Relaxed point defects in CuSCaSrScO3 (P4/nmm)

Each is one defect in a periodic cell, named by the atoms that it adds and removes. Nearby atoms may have rearranged, and its site needn't be the most stable one. Unless it was free, the lattice is the bulk crystal's, which may come from another functional.

One O vacancy (Ca16Cu16O47S16Sc16Sr16, charge +2), loosely relaxed in r2SCAN:
127
Lattice="7.9898 7.9898 0 -7.9898 7.9898 0 0 0 14.9565" pbc="T T T"
Cu -0.976 0.997 0.004
Cu -1.019 8.987 0.004
Cu 2.997 8.988 0.003
S -2.987 4.977 1.34
S 0.99 5.01 1.343
S 5.002 5.01 1.342
S 0.99 12.965 1.34
S 0.97 8.987 1.398
S 5.023 8.986 1.396
S -6.928 8.989 1.469
S -3.055 8.988 1.469
Ca 2.996 3.257 2.475
Ca -4.993 6.73 2.476
Ca -1.049 3.018 2.626
Ca -0.955 6.966 2.629
Ca 6.948 6.966 2.628
Ca -0.95 11.007 2.628
Ca 2.997 7.044 2.675
Ca 2.996 10.932 2.679
O -0.999 4.987 4.023
O 2.997 5.17 4.033
O 2.996 12.818 4.029
O -0.998 12.975 4.023
O -2.937 2.986 4.061
O 1.303 2.954 4.063
O -6.701 7.032 4.056
O -3.289 7.033 4.057
O 0.926 7 4.062
O 5.068 6.999 4.064
O 2.997 8.981 4.102
O -3.301 10.944 4.059
O 0.939 10.975 4.062
O -0.951 1.008 4.158
O -1.047 8.996 4.169
Sc 0.953 0.999 4.34
Sc -2.952 8.99 4.342
Sc -3.014 4.997 4.359
Sc 1.016 4.989 4.358
Sc 4.977 4.989 4.359
Sc 0.996 8.987 4.405
Sc 4.997 8.987 4.404
Sc 1.016 12.986 4.359
Sr 2.996 7.003 6.144
Sr 3 10.972 6.144
Sr -1.067 3.048 6.154
Sr 2.998 3.053 6.186
Sr -4.997 6.932 6.186
Sr -0.928 6.936 6.153
Sr 6.93 6.939 6.154
Sr -0.933 11.04 6.152
O -6.727 8.987 6.32
O -3.279 8.984 6.318
O -2.947 4.977 6.378
O 0.949 5.011 6.378
O 1.014 8.99 6.414
O 4.985 8.986 6.413
O -2.946 13.003 6.378
O 0.949 12.961 6.378
O -0.968 2.972 8.542
O -1.03 7.016 8.54
O -1.025 10.96 8.54
O -0.971 15.003 8.542
O 2.993 3.044 8.585
O -4.993 6.943 8.585
O 3 6.938 8.554
O 2.997 11.035 8.554
Sr -3.011 4.995 8.824
Sr 1.014 4.99 8.824
Sr 4.98 4.987 8.824
Sr -6.96 8.987 8.774
Sr -3.03 8.989 8.772
Sr 0.993 8.985 8.832
Sr 5.003 8.988 8.833
Sr 1.014 12.987 8.825
Sc -0.99 2.991 10.562
Sc 2.997 3.003 10.602
Sc -4.993 6.982 10.602
Sc -1.007 6.994 10.561
Sc 2.997 6.983 10.575
Sc -1.007 10.981 10.561
Sc 2.997 10.991 10.575
Sc -0.99 14.983 10.562
O -0.998 0.998 10.911
O -2.989 2.995 10.899
O 0.999 3.001 10.929
O -0.998 4.993 10.898
O -2.996 6.985 10.927
O 0.993 6.991 10.896
O 5 6.99 10.899
O -4.993 8.988 10.894
O -0.998 8.988 10.913
O 2.997 8.987 10.873
O -2.996 10.991 10.928
O 0.993 10.984 10.896
O -0.998 12.982 10.898
O 0.999 14.974 10.929
O 2.996 4.996 10.953
O 2.997 12.979 10.952
Ca 0.993 0.998 12.252
Ca -2.984 4.987 12.266
Ca 0.987 4.999 12.267
Ca -2.99 8.988 12.252
Ca 0.996 8.987 12.252
Ca 4.997 8.987 12.253
Ca -2.984 12.988 12.267
Ca 0.988 12.976 12.267
S 2.996 7.029 13.626
S 2.996 10.946 13.626
S -0.993 2.985 13.659
S 2.997 3.005 13.678
S -4.993 6.982 13.678
S -1.004 7 13.658
S 6.998 7 13.658
S -1.005 10.975 13.658
Cu 0.983 2.924 14.947
Cu -0.998 4.993 14.946
Cu 2.996 5.067 14.895
Cu 1.012 7.029 14.943
Cu 4.982 7.028 14.941
Cu -7.006 7.063 14.947
Cu -2.981 7.063 14.947
Cu -4.992 8.988 14.937
Cu -2.981 10.913 14.947
Cu 1.011 10.944 14.942
Cu 4.98 10.945 14.942
Cu 2.996 12.91 14.894
Cu -1 12.982 14.946

One O vacancy (Ca16Cu16O47S16Sc16Sr16, charge +1, atomic moments summing to 0.4 μB), relaxed in r2SCAN:
127
Lattice="7.9898 7.9898 0 -7.9898 7.9898 0 0 0 14.9565" pbc="T T T"
Cu -0.952 0.998 0.007
Cu -1.043 8.987 0.007
Cu 2.997 8.988 0.002
S -2.993 4.988 1.338
S 0.997 4.998 1.34
S 4.996 4.998 1.34
S 0.997 12.977 1.338
S -6.949 8.988 1.423
S -3.036 8.988 1.423
S 0.975 8.987 1.363
S 5.018 8.987 1.362
Ca 2.996 3.166 2.561
Ca -4.993 6.821 2.563
Ca -0.991 2.998 2.662
Ca -1.011 6.987 2.664
Ca 2.996 7.033 2.679
Ca 2.996 10.944 2.681
Ca -1.007 10.987 2.663
Ca -0.986 14.976 2.664
O -2.947 2.98 4.034
O -0.999 4.986 4.022
O 0.933 7.006 4.036
O 5.059 7.005 4.036
O 0.949 10.97 4.034
O -0.999 12.975 4.022
O -0.932 1.007 4.121
O 1.165 2.99 4.062
O 2.996 5.128 4.058
O -6.842 6.995 4.057
O -3.146 6.995 4.057
O -1.066 8.996 4.127
O 2.997 8.981 4.097
O -3.163 10.98 4.061
O 2.996 12.863 4.055
Sc -3 4.976 4.368
Sc 1.002 5.009 4.368
Sc 4.99 5.009 4.368
Sc -6.957 8.988 4.353
Sc -3.031 8.988 4.353
Sc 0.977 8.987 4.385
Sc 5.016 8.987 4.384
Sc 1.002 12.966 4.368
Sr -1.014 3.029 6.143
Sr -0.983 6.954 6.144
Sr 2.997 7.021 6.14
Sr -0.984 11.02 6.143
Sr 2.996 10.954 6.14
Sr -1.012 14.948 6.144
Sr 2.997 3.03 6.164
Sr -4.994 6.955 6.165
O -2.944 4.955 6.387
O 0.946 5.032 6.388
O -6.812 8.986 6.355
O -3.183 8.985 6.355
O 1.001 8.988 6.403
O 4.995 8.989 6.402
O 0.945 12.945 6.388
O -2.942 13.021 6.388
O -0.963 2.95 8.547
O -1.034 7.036 8.547
O 7.026 7.034 8.547
O -1.033 10.939 8.547
O 2.995 3.063 8.574
O -4.995 6.922 8.574
O 2.999 6.947 8.553
O 2.998 11.027 8.553
Sr -3.017 4.991 8.817
Sr 1.02 4.994 8.817
Sr 4.973 4.996 8.817
Sr -6.979 8.988 8.792
Sr -3.01 8.987 8.791
Sr 0.978 8.988 8.825
Sr 5.016 8.986 8.825
Sr 1.019 12.979 8.818
Sc -0.988 2.991 10.568
Sc 2.996 3.005 10.593
Sc -4.993 6.98 10.593
Sc -1.009 6.995 10.568
Sc 2.997 6.989 10.575
Sc -1.008 10.98 10.568
Sc 2.997 10.986 10.575
Sc -0.988 14.984 10.569
O -0.992 0.998 10.92
O -2.989 2.994 10.889
O 1.002 3.001 10.925
O -0.999 4.993 10.882
O 2.996 4.999 10.942
O -2.999 6.985 10.924
O 0.993 6.992 10.887
O 5 6.992 10.89
O -4.994 8.987 10.871
O -1.004 8.988 10.92
O 2.997 8.987 10.882
O -2.998 10.99 10.923
O 0.993 10.983 10.887
O -0.999 12.982 10.882
O 2.997 12.976 10.941
O 1.002 14.973 10.924
Ca -2.989 4.986 12.271
Ca 0.992 5 12.271
Ca -6.986 8.987 12.263
Ca -3.001 8.988 12.263
Ca 0.993 8.988 12.261
Ca 5 8.988 12.262
Ca -2.989 12.989 12.271
Ca 0.992 12.975 12.271
S -0.995 2.991 13.635
S -1.002 6.994 13.635
S 2.996 7.013 13.616
S 6.995 6.994 13.635
S -1.002 10.981 13.635
S 2.996 10.963 13.616
S 2.997 3.002 13.655
S -4.993 6.985 13.655
Cu 2.996 5.053 14.946
Cu 1.002 7.013 14.947
Cu 4.991 7.011 14.946
Cu 1.003 10.96 14.948
Cu 4.99 10.962 14.947
Cu 2.996 12.923 14.947
Cu 0.988 2.948 14.951
Cu -0.997 4.993 14.955
Cu -7.001 7.038 14.951
Cu -2.986 7.039 14.951
Cu -4.992 8.988 14.951
Cu -2.986 10.938 14.951
Cu -1 12.982 14.955

One S vacancy (Ca16Cu16O48S15Sc16Sr16, charge +2), relaxed in r2SCAN:
127
Lattice="7.9898 7.9898 0 -7.9898 7.9898 0 0 0 14.9565" pbc="T T T"
Cu -1.036 5.1 0.002
Cu 3.033 5.099 0.003
Cu 0.998 7.054 0.002
Cu -0.943 8.988 0.012
Cu 2.94 8.989 0.011
Cu 0.999 10.923 0.002
Cu -1.035 12.877 0.003
Cu 3.033 12.877 0.002
S -2.997 4.994 1.367
S 0.998 5.073 1.39
S -2.916 8.988 1.394
S 0.998 8.989 1.416
S 4.912 8.989 1.395
S 0.999 12.903 1.389
S -2.996 12.982 1.366
Ca -1.07 3.069 2.678
Ca 3.066 3.069 2.677
Ca -4.923 6.917 2.677
Ca 6.919 6.918 2.677
Ca -0.988 7.005 2.734
Ca 2.984 7.005 2.734
Ca -0.988 10.972 2.733
Ca 2.984 10.972 2.734
O -0.969 0.998 3.84
O -5.024 8.989 3.839
O 0.999 2.969 3.855
O -6.992 7.018 3.852
O -2.993 3 4.084
O -4.99 4.993 4.081
O -1.003 4.994 4.081
O 2.999 4.994 4.08
O -3.001 6.987 4.084
O 0.998 6.977 4.133
O 4.997 6.987 4.085
O -1.016 8.989 4.139
O 3.013 8.988 4.139
O -3.001 10.989 4.085
O 0.998 11 4.133
O -1.003 12.983 4.081
Sc 0.998 0.998 4.35
Sc -2.997 4.994 4.427
Sc 0.998 4.953 4.372
Sc 4.993 4.993 4.427
Sc -3.042 8.988 4.371
Sc 0.998 8.989 4.432
Sc 5.038 8.988 4.371
Sc 0.998 13.024 4.372
Sr -1.006 6.986 6.133
Sr 3.001 6.985 6.133
Sr -1.004 10.991 6.133
Sr 3 10.99 6.133
Sr -1.011 3.009 6.186
Sr 3.008 3.012 6.186
Sr -4.983 6.978 6.185
Sr -1.008 14.969 6.186
O -6.989 8.989 6.35
O 0.995 4.862 6.385
O -2.997 4.992 6.429
O 4.995 4.995 6.428
O -3.144 8.987 6.384
O 0.998 8.986 6.435
O 5.139 8.99 6.385
O 1 13.116 6.385
O -1.04 6.957 8.531
O 3.036 6.957 8.532
O -1.036 11.02 8.531
O 3.033 11.02 8.531
O -0.969 2.973 8.581
O 2.966 2.972 8.581
O -5.021 7.014 8.581
O -0.972 15.001 8.582
Sr 0.996 0.996 8.793
Sr -2.997 4.993 8.819
Sr 1 4.964 8.787
Sr 4.991 4.991 8.816
Sr -3.024 8.988 8.786
Sr 0.998 8.989 8.817
Sr 5.023 8.989 8.786
Sr 1 13.011 8.786
Sc -1.01 6.982 10.536
Sc 3.006 6.982 10.536
Sc -1.01 10.994 10.536
Sc 3.007 10.995 10.535
Sc -0.988 2.986 10.592
Sc 2.985 2.987 10.592
Sc -5.004 6.999 10.592
Sc -0.988 14.989 10.592
O 0.998 6.996 10.834
O -0.994 8.988 10.84
O 2.992 8.988 10.839
O 0.999 10.98 10.836
O -2.991 2.999 10.924
O -4.99 4.997 10.924
O -1.002 4.989 10.923
O 3 4.99 10.925
O -3.002 6.987 10.926
O 4.999 6.987 10.925
O -3.002 10.989 10.926
O -1.003 12.987 10.923
O 0.999 3.001 10.964
O -4.99 8.988 10.955
O 6.987 8.988 10.956
O 0.999 14.974 10.964
Ca 0.999 5.057 12.212
Ca -2.937 8.988 12.213
Ca 0.999 8.988 12.222
Ca 4.934 8.988 12.213
Ca 0.998 12.92 12.213
Ca 0.998 0.998 12.317
Ca -2.996 4.993 12.26
Ca 4.994 4.993 12.262
S -0.974 7.016 13.585
S 2.97 7.016 13.585
S -0.974 10.961 13.587
S 2.97 10.961 13.585
S -0.97 2.967 13.745
S -5.022 7.021 13.746
S 7.02 7.02 13.746
S -5.022 10.955 13.746
Cu 0.999 3.439 14.77
Cu -4.556 8.988 14.784
Cu 6.551 8.989 14.782
Cu 0.999 14.538 14.77
Cu -2.892 6.956 14.949
Cu 4.89 6.955 14.949
Cu -2.893 11.02 14.949
Cu 4.89 11.021 14.949

One S vacancy (Ca16Cu16O48S15Sc16Sr16, charge -2), relaxed in r2SCAN:
127
Lattice="7.9898 7.9898 0 -7.9898 7.9898 0 0 0 14.9565" pbc="T T T"
Cu -0.933 4.99 0.008
Cu 2.931 4.989 0.008
Cu -3.065 6.995 0.001
Cu 5.062 6.995 0.002
Cu -0.943 12.984 0.006
Cu 2.94 12.983 0.008
Cu -4.923 8.98 0.298
Cu 6.919 8.98 0.3
Cu -6.991 7.783 0.728
Cu 0.999 2.114 0.797
S 0.999 4.534 1.216
S 0.997 13.311 1.235
S -2.999 4.978 1.311
S -2.79 8.972 1.337
S 0.997 9.014 1.336
S 4.785 8.972 1.334
S -2.995 12.967 1.311
Ca -1.042 2.986 2.685
Ca -4.962 7.008 2.684
Ca -1.031 6.997 2.651
Ca 3.028 6.998 2.65
Ca 6.958 7.008 2.687
Ca -4.95 10.976 2.687
Ca -1.021 10.978 2.658
Ca 3.018 10.979 2.66
O 0.998 6.995 3.878
O 0.998 10.98 3.944
O -0.985 1.004 4.025
O -1 5.015 4.028
O 2.999 5.017 4.03
O -5.008 8.992 4.021
O -1.001 12.963 4.031
O 2.998 12.965 4.041
O -6.991 6.994 4.094
O -2.996 6.994 4.063
O 4.992 6.995 4.066
O -1.013 8.987 4.133
O 3.009 8.985 4.125
O -2.988 10.983 4.062
O 4.986 10.984 4.057
O 0.999 2.997 4.176
Sc 0.999 5.011 4.339
Sc 0.999 8.981 4.326
Sc 0.998 12.977 4.342
Sc 0.998 0.997 4.428
Sc -2.995 4.996 4.372
Sc 4.994 4.995 4.372
Sc -3.017 8.987 4.398
Sc 5.013 8.99 4.397
Sr -0.986 6.99 6.132
Sr 2.979 6.992 6.135
Sr -0.991 10.996 6.124
Sr 2.99 10.986 6.12
Sr -0.996 3.001 6.173
Sr 2.988 2.998 6.169
Sr -5.014 7.004 6.176
Sr -0.978 14.984 6.175
O 1.004 8.953 6.336
O -2.989 4.982 6.381
O 0.996 5.15 6.354
O -6.986 8.948 6.426
O -3.118 9 6.402
O 5.106 9.001 6.401
O 0.996 12.897 6.358
O -2.993 12.974 6.382
O -1.047 7.042 8.523
O 3.047 7.04 8.524
O -1.018 10.925 8.508
O 3.01 10.936 8.507
O -0.853 3.048 8.558
O 2.859 3.055 8.557
O -5.086 6.924 8.559
O -0.908 14.933 8.558
Sr -2.999 5.016 8.823
Sr 1.004 4.998 8.819
Sr 4.99 5.018 8.824
Sr -2.969 8.983 8.844
Sr 0.994 9.001 8.766
Sr 4.98 8.991 8.844
Sr 0.999 12.982 8.819
Sr 0.996 1.007 8.901
Sc -0.998 10.987 10.537
Sc 2.993 10.988 10.536
Sc -0.983 3.001 10.6
Sc 2.979 3 10.6
Sc -5.009 6.995 10.601
Sc -0.992 6.995 10.553
Sc 2.987 6.995 10.553
Sc -0.985 14.985 10.6
O -2.998 3.298 10.724
O 0.998 7.314 10.719
O -4.676 8.993 10.734
O 6.676 8.993 10.747
O 0.998 10.699 10.721
O -2.996 11.285 10.726
O -0.694 5.01 10.841
O 2.696 5.009 10.846
O -2.992 6.713 10.773
O 4.988 6.714 10.774
O -0.705 12.975 10.826
O 2.705 12.975 10.833
O -1.256 8.994 10.917
O 3.256 8.994 10.91
O 0.999 2.706 11.043
O -6.991 7.291 11.019
Ca 0.996 9.013 12.228
Ca -3.003 4.985 12.302
Ca -3.031 8.975 12.344
Ca 5.025 8.975 12.348
Ca -2.996 12.973 12.301
Ca 0.999 4.84 12.4
Ca 0.998 13.116 12.376
Ca 0.994 1.002 12.635
S -1.172 3.02 13.496
S -4.855 6.956 13.495
S 6.85 6.955 13.495
S -4.824 11.006 13.497
S 2.967 6.95 13.583
S -0.972 6.953 13.585
S -0.958 11.015 13.559
S 2.955 11.011 13.561
Cu 0.997 7.192 14.771
Cu -0.949 9.01 14.861
Cu 2.937 8.997 14.861
Cu 0.998 10.934 14.867
Cu -3.013 10.932 14.954
Cu 5.006 10.929 14.954

One S vacancy (Ca16Cu16O48S15Sc16Sr16, charge +1, atomic moments summing to 0.5 μB), relaxed in r2SCAN:
127
Lattice="7.9898 7.9898 0 -7.9898 7.9898 0 0 0 14.9565" pbc="T T T"
Cu -0.999 5.061 0.001
Cu 2.996 5.061 0.001
Cu 0.998 6.936 -0.001
Cu -1.059 8.989 0.007
Cu 3.056 8.988 0.007
Cu 0.999 11.04 -0.001
Cu -0.998 12.916 0.001
Cu 2.996 12.916 0.001
S 0.998 4.917 1.321
S -3.073 8.988 1.324
S 0.998 8.988 1.313
S 5.069 8.989 1.325
S 0.999 13.059 1.321
S -2.996 4.994 1.352
S 4.994 4.994 1.352
Ca -1.034 3.034 2.668
Ca 3.03 3.034 2.668
Ca -4.96 6.954 2.668
Ca -1 6.991 2.694
Ca 2.996 6.991 2.694
Ca -1 10.986 2.694
Ca 2.996 10.986 2.694
Ca -1.033 14.944 2.668
O -0.974 0.999 3.941
O -5.019 8.988 3.94
O 0.998 2.975 3.956
O -6.992 7.012 3.955
O -2.995 2.998 4.064
O -1.001 4.996 4.062
O 2.997 4.996 4.062
O -2.998 6.989 4.065
O 0.998 6.982 4.055
O 4.995 6.99 4.064
O -1.011 8.988 4.061
O 3.007 8.989 4.061
O -2.999 10.987 4.064
O 0.998 10.994 4.056
O -1.001 12.981 4.061
O 2.997 12.981 4.061
Sc 0.998 0.999 4.402
Sc -2.997 4.994 4.387
Sc 0.998 4.973 4.363
Sc 4.993 4.994 4.387
Sc -3.023 8.989 4.361
Sc 0.998 8.988 4.376
Sc 5.019 8.988 4.361
Sc 0.998 13.004 4.364
Sr -0.999 6.991 6.131
Sr 2.997 6.991 6.13
Sr -1.001 10.987 6.131
Sr 2.996 10.988 6.131
Sr -1.014 3.011 6.156
Sr 3.01 3.01 6.156
Sr -4.98 6.976 6.156
Sr 6.975 6.976 6.155
O 0.999 4.945 6.386
O -2.996 4.993 6.405
O 4.992 4.993 6.405
O -6.991 8.987 6.396
O -3.059 8.989 6.385
O 0.998 8.988 6.397
O 5.055 8.991 6.385
O 0.997 13.035 6.387
O -0.997 3 8.563
O 2.994 3.002 8.563
O -4.995 6.985 8.562
O -1.017 6.979 8.551
O 3.013 6.979 8.551
O -1.014 10.996 8.551
O 3.011 10.994 8.551
O -0.996 14.975 8.562
Sr 0.999 1 8.817
Sr -2.998 4.993 8.815
Sr 0.997 4.99 8.808
Sr 4.995 4.994 8.814
Sr -3.002 8.988 8.807
Sr 0.998 8.987 8.817
Sr 4.998 8.986 8.807
Sr 0.999 12.983 8.808
Sc -0.996 2.995 10.578
Sc 2.994 2.994 10.578
Sc -4.996 6.991 10.578
Sc -1.002 6.988 10.573
Sc 3 6.988 10.573
Sc -1.003 10.988 10.573
Sc 3 10.988 10.573
Sc -0.997 14.981 10.578
O -0.999 0.998 10.912
O -2.991 2.998 10.922
O 0.999 2.998 10.921
O -4.991 4.996 10.923
O -1.002 4.99 10.923
O 2.999 4.989 10.923
O -3.001 6.987 10.924
O 0.999 6.988 10.882
O 4.998 6.987 10.924
O -4.993 8.987 10.912
O -1.002 8.988 10.884
O 2.999 8.988 10.884
O -3.001 10.988 10.923
O 0.999 10.987 10.884
O -1.001 12.986 10.923
O 0.998 14.978 10.92
Ca 0.999 0.998 12.265
Ca -2.996 4.993 12.272
Ca 0.998 4.996 12.268
Ca 4.994 4.993 12.272
Ca -2.996 8.988 12.267
Ca 0.998 8.987 12.258
Ca 4.993 8.988 12.266
Ca 0.999 12.98 12.268
S -0.984 7.006 13.603
S 2.981 7.006 13.603
S -0.984 10.971 13.603
S 2.981 10.971 13.603
S -0.997 2.99 13.7
S -4.996 6.996 13.7
S 6.992 6.996 13.7
S -4.996 10.98 13.701
Cu -0.821 0.998 14.949
Cu 0.998 2.813 14.938
Cu -2.932 6.991 14.948
Cu 4.929 6.99 14.948
Cu -6.992 7.173 14.937
Cu -5.174 8.988 14.949
Cu -2.931 10.987 14.948
Cu 4.929 10.987 14.948

One S vacancy (Ca16Cu16O48S15Sc16Sr16, charge -1, atomic moments summing to 0.5 μB), relaxed in r2SCAN:
127
Lattice="7.9898 7.9898 0 -7.9898 7.9898 0 0 0 14.9565" pbc="T T T"
Cu -0.991 4.929 0.01
Cu 2.988 4.927 0.01
Cu -4.943 4.998 0.006
Cu 0.996 11.165 0.011
Cu -1.051 12.985 0.006
Cu -4.931 8.982 0.116
Cu 6.927 8.984 0.115
Cu -6.992 7.713 0.501
Cu 0.998 2.138 0.691
S 0.999 4.523 1.186
S 1 13.235 1.225
S -2.993 4.985 1.339
S 0.998 9.084 1.329
S -3.002 12.967 1.337
S -2.886 8.976 1.359
S 4.886 8.979 1.353
Ca -1.034 2.997 2.685
Ca -4.972 6.998 2.668
Ca -1.034 7 2.654
Ca 3.033 7.002 2.655
Ca 6.97 6.997 2.666
Ca -4.959 10.986 2.686
Ca -1.018 10.979 2.679
Ca 3.015 10.979 2.679
O 0.999 6.992 3.853
O -0.975 1.002 3.976
O -0.999 5.017 4.021
O 2.998 5.017 4.022
O -6.991 6.995 4.016
O -5.017 8.991 3.978
O 0.999 10.977 4.002
O -1 12.966 4.03
O 2.997 12.966 4.036
O -3.005 6.992 4.061
O 5.004 6.992 4.062
O -1.015 8.982 4.112
O 3.013 8.983 4.108
O -2.996 10.983 4.066
O 4.993 10.983 4.062
O 1 2.995 4.186
Sc 1 5.016 4.343
Sc 0.999 8.969 4.336
Sc 0.998 12.985 4.343
Sc -2.995 4.996 4.37
Sc 4.993 4.996 4.37
Sc -6.992 8.977 4.427
Sc -3.025 8.985 4.387
Sc 5.024 8.986 4.386
Sr -0.98 6.995 6.144
Sr 2.979 6.995 6.143
Sr -1.006 10.989 6.119
Sr 3 10.99 6.119
Sr -1.006 3.007 6.161
Sr 3.005 3.007 6.162
Sr -5.009 6.979 6.174
Sr -0.983 14.973 6.175
O 1.005 8.917 6.35
O -2.976 4.968 6.382
O 0.998 5.165 6.359
O -6.984 8.89 6.421
O -3.121 9 6.397
O 5.106 9.009 6.396
O 0.989 12.95 6.361
O -3 12.962 6.382
O -1.07 7.014 8.546
O 3.07 7.006 8.545
O -0.993 10.934 8.511
O 2.989 10.946 8.511
O -0.859 3.049 8.553
O 2.857 3.059 8.553
O -5.032 6.906 8.565
O -0.962 14.908 8.566
Sr -2.997 5.031 8.821
Sr 0.997 4.99 8.826
Sr 4.99 5.028 8.822
Sr -2.975 8.981 8.84
Sr 0.999 9.005 8.787
Sr 4.976 8.979 8.842
Sr 1.002 12.972 8.822
Sr 0.996 1.019 8.883
Sc -1.001 10.985 10.538
Sc 2.998 10.985 10.538
Sc -0.981 3.001 10.586
Sc 2.98 3 10.585
Sc -5.001 6.985 10.594
Sc -0.988 6.99 10.577
Sc 2.987 6.992 10.576
Sc -0.991 14.975 10.595
O -2.991 3.267 10.731
O 0.999 7.293 10.745
O 0.999 10.747 10.75
O -3.001 11.256 10.735
O -4.725 8.987 10.753
O 6.725 8.988 10.762
O -0.732 5.003 10.89
O 2.732 5.003 10.892
O -2.992 6.757 10.851
O 4.99 6.756 10.853
O -1.23 8.995 10.909
O 3.229 8.996 10.907
O -0.754 12.973 10.873
O 2.755 12.974 10.88
O 0.999 2.748 11.019
O -6.991 7.235 10.975
Ca 0.997 9.033 12.24
Ca -3.004 4.969 12.301
Ca -3.022 8.951 12.321
Ca 5.018 8.951 12.324
Ca -2.992 12.957 12.303
Ca 0.999 4.84 12.42
Ca 0.998 13.079 12.37
Ca 0.994 0.996 12.507
S -1.155 2.955 13.536
S -4.846 10.942 13.532
S -0.963 6.94 13.62
S 2.957 6.94 13.62
S -4.9 6.989 13.574
S 6.894 6.987 13.577
S -0.963 10.997 13.566
S 2.953 10.996 13.563
Cu 0.998 7.319 14.766
Cu -2.973 7.007 14.944
Cu 4.96 6.998 14.945
Cu -0.996 9.056 14.944
Cu 2.994 9.056 14.945
Cu -2.975 10.954 14.952
Cu 4.947 10.979 14.95

One Sr vacancy (Ca16Cu16O48S16Sc16Sr15, charge -2), relaxed in r2SCAN:
127
Lattice="7.9898 7.9898 0 -7.9898 7.9898 0 0 0 14.9565" pbc="T T T"
Cu -0.997 1.001 -0.001
Cu -1 5.006 0.004
Cu 2.996 5.007 0.004
Cu -0.978 8.99 0.009
Cu 2.977 8.99 0.01
Cu -1 12.975 0.004
Cu 2.997 12.975 0.004
S 0.999 1 1.333
S 0.998 5.023 1.348
S -2.968 8.99 1.347
S 4.965 8.991 1.348
S 0.998 12.958 1.347
S -2.996 4.994 1.352
S 4.993 4.996 1.351
S 0.999 8.99 1.382
Ca -1.015 3.013 2.678
Ca 3.011 3.013 2.676
Ca -4.979 6.978 2.675
Ca -0.992 6.999 2.699
Ca 2.989 6.999 2.699
Ca 6.975 6.977 2.677
Ca -0.993 10.981 2.698
Ca 2.99 10.981 2.699
O 0.998 3.008 3.984
O -0.998 5.007 4.046
O 2.994 5.005 4.04
O -2.986 6.995 4.04
O 4.982 6.994 4.045
O -4.984 8.99 3.985
O 6.981 8.99 3.982
O -2.985 10.985 4.044
O 4.982 10.987 4.05
O -0.998 12.973 4.043
O 2.994 12.974 4.04
O 0.998 14.972 3.987
O 0.999 6.991 4.101
O -1 8.989 4.096
O 2.997 8.99 4.097
O 0.999 10.988 4.096
Sc 0.999 1 4.279
Sc -2.997 4.997 4.391
Sc 0.999 4.98 4.378
Sc 4.993 4.995 4.391
Sc -3.011 8.99 4.377
Sc 0.999 8.991 4.428
Sc 5.008 8.99 4.38
Sc 0.998 12.999 4.377
Sr -0.909 2.913 6.212
Sr 2.915 2.917 6.212
Sr -1.032 6.966 6.151
Sr 3.028 6.964 6.151
Sr -5.067 7.074 6.211
Sr 7.074 7.078 6.213
Sr -1.021 11.018 6.151
Sr 3.019 11.017 6.151
O 0.99 1 6.254
O 1.004 4.933 6.4
O -3.009 5.007 6.379
O 4.986 4.987 6.378
O -3.056 8.988 6.4
O 0.997 8.991 6.43
O 5.063 8.989 6.401
O 1.002 13.043 6.399
O -1.195 3.191 8.533
O -4.806 6.794 8.535
O -4.793 11.184 8.535
O -1.191 14.781 8.533
O -0.977 7.011 8.558
O 2.975 7.008 8.558
O -0.986 10.967 8.559
O 2.983 10.971 8.558
Sr -2.994 4.998 8.796
Sr 0.998 4.975 8.818
Sr 4.996 4.996 8.796
Sr -3.013 8.99 8.819
Sr 1 8.993 8.832
Sr 5.007 8.988 8.818
Sr 0.997 13.002 8.818
Sc -0.976 2.976 10.496
Sc 2.974 2.974 10.497
Sc -5.017 7.015 10.498
Sc 7.014 7.014 10.497
Sc -1.009 6.982 10.582
Sc 3.007 6.982 10.583
Sc -1.008 10.997 10.583
Sc 3.006 10.997 10.583
O -2.989 2.998 10.922
O 0.999 3.062 10.934
O -4.994 5.002 10.92
O -0.998 4.988 10.921
O 2.996 4.988 10.919
O -3.003 6.992 10.92
O 0.999 6.993 10.904
O 5.001 6.992 10.922
O -4.928 8.99 10.933
O -0.998 8.989 10.901
O 2.996 8.99 10.902
O 6.924 8.99 10.929
O -3.003 10.987 10.922
O 0.999 10.985 10.905
O -0.998 12.991 10.922
O 0.998 14.917 10.935
Ca 0.998 0.999 12.101
Ca -2.996 4.995 12.244
Ca 4.993 4.995 12.244
Ca 0.999 4.978 12.267
Ca -3.012 8.989 12.267
Ca 0.999 8.989 12.258
Ca 5.01 8.99 12.267
Ca 0.999 13.001 12.267
S -1.007 3.005 13.644
S 3.005 3.006 13.644
S -4.985 6.985 13.645
S -0.988 7.003 13.618
S 2.985 7.003 13.618
S 6.982 6.985 13.644
S -0.988 10.978 13.618
S 2.985 10.977 13.619
Cu 0.998 2.99 14.936
Cu -6.992 7.001 14.937
Cu -2.98 6.991 14.944
Cu 4.977 6.992 14.944
Cu -2.98 10.989 14.944
Cu 4.978 10.99 14.944
Cu 0.999 7.008 14.952
Cu -4.996 8.992 14.954
Cu 0.999 10.972 14.951
